Relaxed structures: Fm-3m Pt(111) on Pnma PtSi(011)

12 cells of Pt(111) on 2 of PtSi(011), with [10-1] along [100]; the film is strained by +0.8% and −4.0% in the plane and +2.2% along its normal. The learned potential PET-MAD placed the film on the substrate, for up to three pairs of terminations. DFT then relaxed up to 6 Å on each side of the interface, with the rest of the substrate held and the rest of the film rigid, and the same atoms of each slab alone.

The interface (Pt104Si32), relaxed in r2SCAN+rVV10:
136
Lattice="5.6106 0 0 0 13.8836 0 0 0 38.4" pbc="T T F"
Si 4.641 3.049 6.992
Si 3.775 6.523 6.996
Si 4.641 9.991 6.992
Si 3.775 13.465 6.996
Pt 2.801 1.65 7.805
Pt 5.607 5.12 7.808
Pt 2.801 8.592 7.805
Pt 5.607 12.062 7.808
Pt 5.565 1.035 8.043
Pt 2.845 4.506 8.039
Pt 5.565 7.977 8.043
Pt 2.845 11.448 8.039
Si 1.015 3.086 8.769
Si 1.785 6.557 8.774
Si 1.015 10.027 8.769
Si 1.785 13.499 8.774
Si 3.838 1.318 9.921
Si 4.578 4.788 9.924
Si 3.838 8.26 9.921
Si 4.578 11.73 9.924
Pt 2.805 3.368 10.791
Pt 5.609 6.839 10.794
Pt 2.805 10.31 10.791
Pt 5.609 13.781 10.794
Pt 0.022 2.785 11.055
Pt 2.782 6.256 11.053
Pt 0.022 9.727 11.055
Pt 2.782 13.198 11.053
Si 1.81 1.371 11.929
Si 0.995 4.842 11.929
Si 1.81 8.313 11.929
Si 0.995 11.784 11.929
Si 3.801 3.134 12.994
Si 4.605 6.606 13.008
Si 3.81 10.066 13.001
Si 4.606 13.532 12.992
Pt 5.59 1.719 13.81
Pt 2.831 12.125 13.838
Pt 2.825 5.19 13.86
Pt 5.578 8.659 13.881
Pt 2.792 1.137 14.105
Pt 0.01 4.596 14.091
Pt 2.78 8.076 14.114
Pt 0.023 11.539 14.105
Si 1.752 3.18 14.996
Si 1.04 6.643 14.989
Si 1.779 10.136 15.029
Si 1.029 13.605 14.958
Si 4.602 1.486 16.078
Si 3.77 4.925 16.143
Si 3.789 11.883 16.117
Si 4.582 8.426 16.168
Pt 2.774 0.057 16.806
Pt 0.03 3.554 16.854
Pt 2.753 7.002 16.922
Pt 0.032 10.522 16.885
Pt 5.602 13.342 17.034
Pt 2.79 2.876 17.077
Pt 5.582 6.367 17.066
Pt 2.824 9.873 17.146
Si 0.981 8.452 17.844
Si 0.778 1.53 18.007
Si 1.85 4.902 18.026
Si 1.842 12.059 18.024
Pt 3.452 13.146 19.591
Pt 3.438 3.936 19.733
Pt 4.863 10.829 19.688
Pt 4.829 1.598 19.795
Pt 0.572 3.924 19.79
Pt 4.831 6.237 19.792
Pt 3.459 8.542 19.817
Pt 0.601 13.154 19.813
Pt 2.108 1.603 19.868
Pt 2.053 6.275 19.876
Pt 2.065 10.803 19.925
Pt 0.588 8.539 20.033
Pt 4.809 0.037 22.148
Pt 3.443 11.633 22.147
Pt 2.022 0.031 22.162
Pt 0.617 2.345 22.194
Pt 3.43 2.356 22.19
Pt 2.014 4.658 22.185
Pt 4.811 4.66 22.167
Pt 3.432 6.989 22.2
Pt 4.796 9.317 22.236
Pt 0.608 11.61 22.181
Pt 0.613 6.961 22.265
Pt 2.024 9.299 22.271
Pt 0.6 0.797 24.506
Pt 3.404 0.801 24.501
Pt 2.006 3.111 24.507
Pt 4.812 3.11 24.506
Pt 0.599 5.416 24.525
Pt 3.41 5.422 24.497
Pt 2.009 7.738 24.542
Pt 4.806 7.747 24.532
Pt 0.596 10.069 24.523
Pt 3.403 10.077 24.532
Pt 2.003 12.378 24.493
Pt 4.806 12.382 24.489
Pt 1.998 1.596 26.81
Pt 4.804 1.596 26.81
Pt 0.596 3.91 26.81
Pt 3.401 3.91 26.81
Pt 1.998 6.224 26.81
Pt 4.804 6.224 26.81
Pt 0.596 8.538 26.81
Pt 3.401 8.538 26.81
Pt 1.998 10.852 26.81
Pt 4.804 10.852 26.81
Pt 0.596 13.165 26.81
Pt 3.401 13.165 26.81
Pt 1.998 0.049 29.112
Pt 4.803 0.049 29.112
Pt 0.595 2.363 29.112
Pt 3.401 2.363 29.112
Pt 1.998 4.677 29.112
Pt 4.803 4.677 29.112
Pt 0.595 6.991 29.112
Pt 3.401 6.991 29.112
Pt 1.998 9.305 29.112
Pt 4.803 9.305 29.112
Pt 0.595 11.619 29.112
Pt 3.401 11.619 29.112
Pt 0.594 0.816 31.454
Pt 3.399 0.816 31.454
Pt 1.997 3.13 31.454
Pt 4.802 3.13 31.454
Pt 0.594 5.444 31.454
Pt 3.399 5.444 31.454
Pt 1.997 7.758 31.454
Pt 4.802 7.758 31.454
Pt 0.594 10.072 31.454
Pt 3.399 10.072 31.454
Pt 1.997 12.386 31.454
Pt 4.802 12.386 31.454

The strained slab of Fm-3m Pt(111) alone (Pt72), relaxed in r2SCAN+rVV10:
72
Lattice="5.6106 0 0 0 13.8836 0 0 0 25.6" pbc="T T F"
Pt 1.974 1.607 7.037
Pt 4.779 1.607 7.037
Pt 0.571 3.921 7.036
Pt 3.376 3.921 7.036
Pt 1.974 6.235 7.037
Pt 4.779 6.235 7.037
Pt 0.572 8.549 7.037
Pt 3.377 8.549 7.037
Pt 1.974 10.863 7.037
Pt 4.779 10.863 7.037
Pt 0.571 13.177 7.037
Pt 3.377 13.177 7.037
Pt 1.988 0.03 9.361
Pt 4.793 0.03 9.361
Pt 0.585 2.344 9.361
Pt 3.39 2.344 9.361
Pt 1.988 4.658 9.361
Pt 4.793 4.658 9.361
Pt 0.585 6.972 9.361
Pt 3.39 6.972 9.361
Pt 1.988 9.286 9.361
Pt 4.793 9.286 9.361
Pt 0.585 11.6 9.361
Pt 3.391 11.6 9.361
Pt 0.597 0.792 11.659
Pt 3.402 0.792 11.659
Pt 1.999 3.106 11.659
Pt 4.805 3.106 11.659
Pt 0.597 5.42 11.659
Pt 3.402 5.42 11.659
Pt 1.999 7.734 11.659
Pt 4.804 7.734 11.659
Pt 0.597 10.048 11.659
Pt 3.402 10.048 11.659
Pt 1.999 12.362 11.659
Pt 4.804 12.362 11.659
Pt 2.005 1.556 13.947
Pt 4.811 1.556 13.947
Pt 0.603 3.87 13.947
Pt 3.408 3.87 13.947
Pt 2.005 6.184 13.947
Pt 4.811 6.184 13.947
Pt 0.603 8.498 13.947
Pt 3.408 8.498 13.947
Pt 2.005 10.812 13.947
Pt 4.811 10.812 13.947
Pt 0.603 13.126 13.947
Pt 3.408 13.126 13.947
Pt 2.005 0.009 16.249
Pt 4.81 0.009 16.249
Pt 0.602 2.323 16.249
Pt 3.408 2.323 16.249
Pt 2.005 4.637 16.249
Pt 4.81 4.637 16.249
Pt 0.602 6.951 16.249
Pt 3.408 6.951 16.249
Pt 2.005 9.265 16.249
Pt 4.81 9.265 16.249
Pt 0.602 11.579 16.249
Pt 3.408 11.579 16.249
Pt 0.601 0.776 18.591
Pt 3.406 0.776 18.591
Pt 2.004 3.09 18.591
Pt 4.809 3.09 18.591
Pt 0.601 5.404 18.591
Pt 3.406 5.404 18.591
Pt 2.004 7.718 18.591
Pt 4.809 7.718 18.591
Pt 0.601 10.032 18.591
Pt 3.406 10.032 18.591
Pt 2.004 12.346 18.591
Pt 4.809 12.346 18.591
